Relaxed structures: amorphous Sn59Al22W19 oxide

A learned potential made each cell by melting and quenching, and DFT then relaxed it at 0 K.

A cell of the glass, with its volume free (Al8O68Sn19W6), relaxed in r2SCAN+rVV10:
101
Lattice="10.8871 0 0 0 10.8871 0 0 0 10.8871" pbc="T T T"
O 6.43 0.889 0.022
O 3.155 8.02 0.418
O 0.851 9.6 0.692
W 2.652 9.663 0.773
Sn 3.529 2.758 0.864
O 7.778 2.822 0.945
O 9.791 0.58 1.038
O 4.64 5.834 1.065
O 9.703 7.435 1.06
O 2.042 1.375 1.201
Sn 9.648 9.453 1.365
W 10.327 5.796 1.49
O 1.579 6.177 1.485
O 4.339 10.128 1.643
Sn 0.22 2.05 1.75
O 7.528 9.633 1.729
O 8.895 4.816 1.808
O 6.883 6.89 1.872
Sn 6.165 0.364 1.961
O 4.717 1.813 2.145
O 0.505 4.035 2.056
O 3.406 4.091 2.384
Al 7.987 3.284 2.675
O 6.364 4.137 2.717
Al 1.906 4.891 2.688
Al 6.647 8.48 2.839
O 2.343 9.385 2.801
Sn 5.369 5.867 2.922
O 9.556 2.283 2.97
O 4.937 7.816 3.174
O 10.24 9.411 3.227
O 6.969 1.734 3.291
O 10.577 6.269 3.261
Al 4.028 9.492 3.441
O 5.827 10.058 3.609
Sn 5.244 2.812 3.874
Al 0.946 9.427 3.874
O 0.857 2.268 4.019
O 3.802 0.473 4.276
O 8.513 3.729 4.395
O 1.996 5.442 4.373
O 7.564 8.415 4.357
O 3.382 2.906 4.743
O 5.041 4.907 4.657
Al 2.356 1.414 4.812
W 10.082 2.912 4.782
O 1.26 10.822 4.9
O 1.297 8.082 4.974
Sn 0.265 6.35 5.151
O 4.036 9.092 5.291
Sn 5.29 10.729 5.544
O 10.794 4.372 5.569
Sn 3.34 4.702 5.668
O 9.448 7.266 5.714
W 8.529 8.809 5.828
O 5.618 1.937 5.868
O 7.26 10.724 6.006
O 9.819 1.663 6.078
O 9.889 9.916 6.198
Sn 2.63 8.306 6.522
O 3.487 6.469 6.563
O 2.204 1.559 6.652
Sn 0.617 0.182 6.805
O 7.989 3.518 6.926
O 0.867 6.537 7.074
Sn 7.522 1.6 7.178
O 6.185 6.091 7.24
O 7.647 8.433 7.332
O 3.688 3.964 7.449
O 4.561 0.066 7.488
Sn 4.131 2.057 7.618
O 1.584 9.553 7.59
Al 4.691 6.676 7.872
Sn 7.624 5.099 8.017
O 4.081 8.346 7.994
O 9.411 5.956 8.113
O 0.707 4.032 8.226
O 8.284 0.118 8.408
O 6.015 2.18 8.499
O 0.249 1.026 8.607
W 0.255 5.712 8.678
Al 4.366 9.827 8.868
Sn 7.613 9.183 9.229
O 8.38 2.398 9.316
O 3.214 1.894 9.426
Sn 1.403 2.6 9.425
O 1.68 6.652 9.376
O 4.573 6.187 9.55
O 7.554 7.257 9.752
O 5.8 9.491 9.752
Sn 9.576 0.855 9.899
O 7.112 4.659 9.914
O 3.146 10.323 10.048
O 9.284 9.652 10.23
W 6.793 2.616 10.37
O 10.597 5.401 10.462
O 2.385 4.049 10.633
O 10.758 2.495 10.657
O 5.166 3.35 10.769
Sn 2.928 6.04 10.823
Sn 6.253 6.301 10.827

A cell of the glass, with its volume free (Al6O65Sn19W6), relaxed in r2SCAN+rVV10:
96
Lattice="10.8906 0 0 0 10.8906 0 0 0 10.8906" pbc="T T T"
Sn 1.733 4.181 0.422
O 2.999 0.804 0.528
Al 4.041 2.293 0.489
O 0.623 10.54 0.493
O 3.162 8.824 0.65
O 0.8 2.403 0.736
O 6.595 5.231 0.672
O 9.198 6.292 0.688
W 7.39 6.778 0.672
O 8.985 9.194 1.129
O 5.441 1.603 1.436
O 7.963 3.101 1.413
Sn 2.467 7.173 1.36
O 3.334 3.585 1.618
O 1.147 5.675 1.753
Sn 2.328 10.209 1.77
O 7.016 7.522 2.26
Sn 10.147 5.751 2.492
Sn 0.492 2.121 2.639
O 10.262 3.771 2.564
O 3.957 6.707 2.628
O 1.355 8.46 2.625
O 6.973 10.661 2.813
O 4.111 10.601 2.857
Sn 8.549 9.41 2.99
W 5.486 0.842 3.098
O 1.348 0.411 3.248
O 9.559 1.485 3.182
O 8.277 5.06 3.218
Al 3.521 3.651 3.368
O 9.432 7.46 3.387
W 8.53 3.084 3.489
O 6.969 2.284 3.675
O 4.467 2.254 3.824
O 1.904 3.004 3.823
O 0.319 5.904 4.221
O 10.163 9.765 4.188
Sn 7.747 6.683 4.441
W 4.167 6.956 4.454
Sn 0.544 8.027 4.508
O 3.785 4.908 4.572
O 5.024 8.522 4.584
O 5.96 5.954 4.731
O 7.66 8.721 4.674
O 2.495 7.413 4.811
Al 0.469 10.863 4.777
O 5.829 0.391 5.094
O 9.065 3.351 5.136
O 1.433 9.666 5.631
Sn 2.189 2.372 5.73
O 0.351 1.396 5.768
O 3.338 0.719 5.981
O 8.569 5.72 6.003
Sn 6.289 9.519 5.972
Sn 10.639 5.566 6.138
O 0.93 3.941 6.246
O 10.783 7.505 6.301
Sn 4.93 4.82 6.427
O 3.925 3.068 6.462
O 6.416 3.317 6.495
O 4.299 6.71 6.486
Sn 5.428 1.493 6.747
O 7.065 8.139 7.128
Sn 2.782 10.068 7.091
O 4.641 9.435 7.222
O 6.977 0.153 7.373
Sn 7.936 4.303 7.443
O 8.744 2.21 7.477
Sn 10.735 2.635 7.492
O 1.847 2.229 7.846
O 9.946 4.521 7.794
O 6.318 5.507 7.833
O 3.622 4.731 8.231
Sn 5.657 7.44 8.234
Al 3.41 2.983 8.396
O 1.208 6.393 8.419
O 4.6 1.671 8.504
Sn 8.51 0.582 8.67
O 9.199 6.727 8.845
O 1.885 10.361 8.777
Al 2.938 6.168 8.932
O 3.97 7.516 9.117
O 10.55 1.512 9.164
O 9.37 9.898 9.35
O 7.9 4.015 9.507
W 10.698 6.408 9.616
Sn 1.443 0.985 10.021
O 7.422 1.425 10.136
O 2.749 2.865 10.078
O 6.744 7.621 10.119
O 0.049 4.723 10.309
O 5.281 3.269 10.502
O 0.232 7.877 10.617
O 2.69 5.846 10.675
W 7.053 3.084 10.774
Al 10.209 9.458 10.82

A cell of the glass, with its volume free (Al8O68Sn19W6), relaxed in r2SCAN+rVV10:
101
Lattice="10.8619 0 0 0 10.8619 0 0 0 10.8619" pbc="T T T"
Sn 10.07 4.928 0.051
Sn 0.179 10.174 0.102
O 6.383 2.231 0.204
O 3.884 7.813 0.252
Sn 8.5 1.7 0.535
O 5.841 6.136 0.512
O 2.865 10.827 0.622
O 9.454 9.193 0.877
O 10.36 1.01 1.073
O 1.945 2.668 1.094
O 2.275 5.951 1.158
O 1.408 8.995 1.19
O 10.379 6.472 1.255
O 7.3 8.418 1.406
O 9.978 3.671 1.699
Sn 5.386 7.738 1.73
Sn 3.041 4.23 1.902
Sn 1.107 7.226 2.233
O 4.817 9.596 2.272
W 2.824 10.325 2.412
O 8.091 2.08 2.484
Sn 0.509 2.168 2.479
O 7.251 4.824 2.469
O 3.679 1.103 2.567
O 4.492 6.151 2.671
W 8.843 8.595 2.706
O 1.291 0.222 2.911
O 4.548 3.472 2.906
Al 8.599 3.829 2.872
O 2.654 8.497 3.136
O 10.522 8.251 3.241
O 8.525 10.217 3.339
O 1.688 3.647 3.361
O 6.152 0.508 3.845
Al 7.866 0.929 3.82
Sn 5.837 4.803 3.807
O 7.937 7.515 3.772
O 1.781 6.21 3.952
O 5.482 7.964 4.045
Al 5.382 9.802 4.046
O 10.397 1.726 4.108
Sn 4.505 1.811 4.219
Sn 3.562 7.132 4.368
O 9.06 4.118 4.479
O 3.743 10.515 4.505
O 6.14 2.937 4.753
O 4.111 5.257 5.004
Sn 2.115 4.473 5.158
O 6.827 5.593 5.437
O 8.224 1.297 5.498
O 3.136 2.718 5.53
Sn 9.806 2.8 5.689
Sn 6.898 7.693 5.765
O 8.658 8.752 5.936
O 5.831 9.522 5.88
O 3.113 8.229 6.006
O 0.434 4.133 6.271
O 4.815 1.137 6.516
Sn 6.727 2.108 6.547
Sn 3.92 10.07 6.521
O 2.326 5.77 6.731
O 5.307 6.821 6.865
Al 5.973 5.172 6.966
O 10.736 1.642 7.12
O 2.286 0.177 7.196
Al 3.813 2.581 7.237
O 8.347 3.226 7.151
O 5.325 3.554 7.168
O 10.639 9.739 7.235
O 10.765 7.003 7.354
W 9.483 8.222 7.524
O 7.843 7.197 7.608
Sn 3.522 7.087 7.697
W 0.611 0.336 8.066
O 2.548 3.516 8.082
Sn 0.908 5.186 8.064
O 3.965 9.004 8.3
O 6.834 1.146 8.358
O 6.924 4.974 8.511
Al 8.464 4.093 8.638
O 9.858 5.124 8.768
O 4.284 1.888 9.141
O 4.724 6.174 9.184
O 2.202 6.569 9.182
O 9.155 8.699 9.251
O 10.117 0.201 9.402
O 1.376 9.549 9.419
O 1.483 1.267 9.492
W 5.797 1.088 9.831
W 6.636 6.439 9.789
O 6.676 8.234 9.787
Sn 2.419 2.911 9.985
O 0.932 4.319 10
Sn 3.244 9.416 10.123
O 8.829 3.249 10.177
O 5.085 10.37 10.278
O 8.236 5.982 10.483
Al 3.386 6.102 10.497
Al 8.002 9.165 10.628
O 7.588 0.059 10.684
O 3.701 4.296 10.816

A cell of the glass, with its volume free (Al6O68Sn19W7), relaxed in r2SCAN+rVV10:
100
Lattice="10.976 0 0 0 10.976 0 0 0 10.976" pbc="T T T"
O 4.501 4.656 0.066
Al 9.375 8.688 0.146
O 10.493 4.304 0.314
O 9.765 10.401 0.412
O 5.743 1.231 0.837
O 3.023 2.281 0.825
O 10.769 7.819 0.765
O 5.826 6.497 1.01
Al 6.365 8.16 0.952
O 10.594 1.796 1.065
W 8.764 4.377 1.106
Sn 1.134 3.132 1.151
O 8.033 8.58 1.257
O 7.002 3.554 1.565
O 8.595 5.973 1.639
O 2.186 7.982 1.574
Sn 5.323 4.822 1.973
O 0.984 10.213 2.091
O 5.828 9.206 2.225
Sn 10.207 0.175 2.278
O 1.389 4.798 2.322
O 8.043 0.451 2.511
O 3.34 10.496 2.556
Sn 6.625 1.884 2.721
O 9.363 3.553 2.714
Sn 3.435 1.523 2.79
O 4.809 3.073 2.85
O 1.557 2.21 2.953
O 3.794 5.738 2.976
W 2.067 9.086 3.116
Sn 7.679 9.414 3.119
O 5.212 0.732 3.535
Al 4.863 9.904 3.516
O 9.601 9.52 3.561
O 6.381 5.182 3.675
W 2.217 5.534 3.768
O 1.414 7.097 3.859
O 7.735 7.543 3.917
O 3.654 8.705 4.018
O 10.526 0.874 4.096
Al 9.02 3.593 4.446
O 7.448 2.623 4.481
O 1.168 9.551 4.614
O 6.378 9.792 4.64
O 2.817 1.087 4.872
O 1.649 4.04 4.884
W 7.191 6.193 4.928
Sn 0.956 2.024 5.013
O 8.791 5.228 4.975
Sn 10.351 10.093 5.402
O 3.137 5.705 5.619
O 10.087 2.892 5.683
O 5.648 6.852 5.682
O 8.509 0.018 6.065
Sn 6.313 2.781 6.143
O 4.339 3.096 6.184
Al 6.82 10.421 6.212
O 0.283 0.603 6.508
O 5.712 0.862 6.478
O 6.781 4.655 6.523
O 10.461 8.506 6.594
Sn 3.627 1.222 6.729
W 2.685 4.382 6.78
O 7.807 7.097 6.769
O 1.986 2.579 6.874
Sn 9.556 1.572 7.203
Al 6.053 7.323 7.33
O 6.302 9.18 7.36
O 1.153 4.977 7.493
O 7.755 2.569 7.642
O 3.361 10.38 7.633
Sn 9.423 7.484 7.846
O 9.476 5.451 8.205
O 3.656 4.534 8.329
O 4.498 7.586 8.271
Sn 7.661 4.543 8.388
O 9.377 0.192 8.604
O 6.37 6.027 8.721
O 3.612 1.603 8.845
O 10.216 2.791 8.827
Sn 5.008 9.479 8.88
Sn 0.094 4.582 9.23
O 6.363 0.088 9.255
Sn 2.429 10.892 9.419
O 5.807 2.972 9.473
O 8.916 8.199 9.54
O 0.53 6.515 9.632
O 1.317 9.173 9.83
O 1.105 1.143 9.958
Sn 3.604 3.225 9.991
Sn 4.889 6.473 10.025
Sn 10.132 1.036 10.176
W 6.556 1.525 10.26
O 1.718 3.887 10.266
O 5.887 8.316 10.286
O 8.064 4.491 10.356
O 3.903 10.115 10.388
O 3 6.89 10.464
O 8.252 1.819 10.694
W 1.375 7.681 10.81

A cell of the glass, with its volume free (Al8O68Sn19W6), relaxed in r2SCAN+rVV10:
101
Lattice="10.8356 0 0 0 10.8356 0 0 0 10.8356" pbc="T T T"
O 9.688 6.683 0.191
O 3.564 8.119 0.219
O 3.609 5.295 0.281
O 8.742 9.122 0.488
O 6.288 5.445 0.618
Sn 3.144 1.412 0.913
Al 0.049 2.883 0.917
O 2.384 10.404 0.913
W 7.54 4.372 1.056
W 6.905 9.096 1.176
O 1.067 4.29 1.36
O 7.077 0.033 1.481
O 6.73 2.702 1.503
O 0.299 8.613 1.496
Al 9.531 7.74 1.624
Sn 0.451 10.587 1.554
O 1.096 1.676 1.705
O 9.33 2.829 1.735
O 3.725 3.172 1.756
W 2.686 4.929 1.806
O 2.315 6.672 2.051
O 7.737 7.708 2.167
O 5.405 8.961 2.165
O 4.467 0.826 2.401
Sn 8.199 1.396 2.409
O 8.278 5.212 2.499
O 9.57 0.017 2.835
Sn 5.29 2.588 2.994
Al 4.468 10.07 3.104
O 5.747 4.559 3.243
O 10.29 7.02 3.166
Sn 1.31 7.905 3.181
O 2.994 4.799 3.624
Sn 7.012 6.275 3.707
O 3.126 9.068 3.723
O 0.793 9.862 3.732
O 6.853 1.511 3.905
O 5.168 6.991 4.013
O 2.808 0.942 4.483
O 8.235 7.418 4.75
O 5.278 10.154 4.695
O 4.474 2.856 4.813
O 9.552 1.763 4.947
Sn 4.555 5.02 4.915
Al 2.154 10.197 4.911
Sn 9.972 10.574 4.906
O 9.292 4.55 4.967
O 1.245 7.113 5.048
O 1.176 2.853 5.131
Sn 10.07 6.564 5.241
Al 6.628 0.357 5.328
O 8.047 10.11 5.32
Sn 4.475 8.354 5.446
O 6.477 5.215 5.587
W 10.346 3.252 5.714
W 2.963 2.174 5.838
O 0.868 0.031 6.015
O 10.064 8.789 6.049
O 3.805 6.535 6.068
O 0.391 5.065 6.257
Al 8.13 8.487 6.34
O 2.798 9.222 6.253
O 3.288 4.089 6.423
O 6.227 8.162 6.426
O 6.545 1.154 6.815
Sn 2.079 5.951 6.817
O 3.902 1.195 6.907
O 8.853 6.767 7.002
Sn 7.382 5.436 7.337
O 10.241 2.845 7.442
Sn 0.772 9.343 7.445
O 1.908 2.421 7.641
O 1.053 7.358 7.809
O 8.005 3.745 7.928
O 10.248 0.123 8.046
O 7.851 9.081 8.105
Sn 5.949 8.221 8.441
O 5.043 10.041 8.404
Sn 5.883 1.049 8.649
O 3.943 7.756 8.623
Sn 3.311 3.429 8.746
O 2.819 5.338 8.67
O 6.393 6.322 8.739
O 10.37 5.265 8.803
O 1.918 10.362 8.833
O 5.169 2.931 8.889
Al 9.438 3.72 8.937
Sn 0.767 1.294 9.04
O 10.336 8.607 9.124
Sn 8.953 10.175 9.464
W 10.745 6.836 9.569
O 7.592 0.778 9.655
Sn 3.564 9.656 9.865
O 10.567 2.79 9.984
Al 3.303 6.712 9.978
O 2.285 2.36 10.163
O 1.477 6.735 10.325
O 4.44 0.618 10.378
O 8.547 4.272 10.444
O 6.23 8.726 10.429
O 10.48 0.27 10.625

A cell of the glass, with its volume free (Al6O65Sn19W6), relaxed in r2SCAN+rVV10:
96
Lattice="10.7035 0 0 0 10.7035 0 0 0 10.7035" pbc="T T T"
O 4.138 0.772 0.052
O 3.836 4.63 0.083
Sn 7.695 2.748 0.367
Sn 7.031 7.772 0.434
O 7.991 0.792 0.466
O 9.788 2.688 0.666
O 5.298 6.88 0.76
O 5.784 2.875 0.882
O 1.063 4.591 0.868
Al 9.934 4.45 1.021
O 0.412 7.677 0.988
O 0.069 10.11 1.101
O 8.039 4.544 1.201
Al 9.635 8.639 1.432
O 3.229 2.377 1.566
O 2.979 6.775 1.648
O 8.478 7.157 1.651
Sn 9.857 0.999 1.837
O 3.771 9.386 1.802
W 4.033 0.447 2.052
Sn 1.132 6.261 2.317
O 6.419 8.503 2.495
O 5.66 0.544 2.576
O 10.013 5.308 2.583
Sn 4.621 7.561 2.635
O 9.069 9.605 2.82
O 8.433 1.967 2.918
Sn 8.033 5.659 2.952
O 0.462 1.923 3.074
Sn 2.256 3.057 3.215
O 5.917 5.895 3.35
O 3.062 0.88 3.49
O 1.817 4.942 3.536
O 0.995 7.732 3.812
Sn 7.682 8.846 4.034
O 6.205 2.685 4.233
O 3.867 3.72 4.344
O 3.851 8.299 4.269
O 0.539 10.433 4.371
O 8.489 6.992 4.507
W 7.723 1.862 4.613
O 7.882 4.48 4.617
O 7.54 0.1 4.686
Al 0.468 1.44 4.939
Sn 5.611 4.642 4.929
O 1.706 2.649 5.131
W 1.097 8.923 5.159
O 9.526 2.005 5.453
O 6.382 8.521 5.551
Sn 4.538 9.518 5.668
O 5.022 0.67 5.754
O 4.214 6.158 5.845
Al 3.131 3.342 5.948
Al 8.447 5.708 5.888
O 2.531 9.724 5.897
O 10.272 8.803 6.121
O 7.322 2.181 6.564
O 4.928 3.698 6.557
O 6.763 5.838 6.575
O 1.856 7.402 6.579
O 0.759 0.89 6.81
O 2.292 4.619 6.93
O 9.09 4.348 7.009
O 3.185 2.122 7.241
W 3.044 6.228 7.172
Sn 5.401 1.877 7.261
O 9.069 6.716 7.301
Sn 9.151 2.397 7.52
Sn 6.43 7.587 7.503
O 4.83 8.813 7.59
Al 9.592 8.352 7.671
O 7.918 8.957 7.939
W 1.769 1.329 8.222
O 3.07 10.691 8.208
O 0.342 2.873 8.334
O 9.127 0.687 8.447
O 4.437 6.492 8.495
O 6.019 0.476 8.595
Sn 8.452 5.286 8.693
O 0.084 8.442 8.862
O 5.034 2.816 9.055
O 7.887 3.356 9.145
O 2.076 5.98 9.124
O 7.122 6.638 9.336
Sn 4.462 9.978 9.342
Sn 7.755 10.394 9.435
O 1.118 0.362 9.638
O 2.419 2.717 9.645
Sn 1.114 4.291 9.58
O 9.951 5.13 9.973
O 3.031 8.58 10.024
O 6.099 9.226 10.152
Sn 1.094 9.156 10.307
Sn 3.603 6.604 10.389
W 4.212 2.895 10.628
O 8.616 8.958 10.66
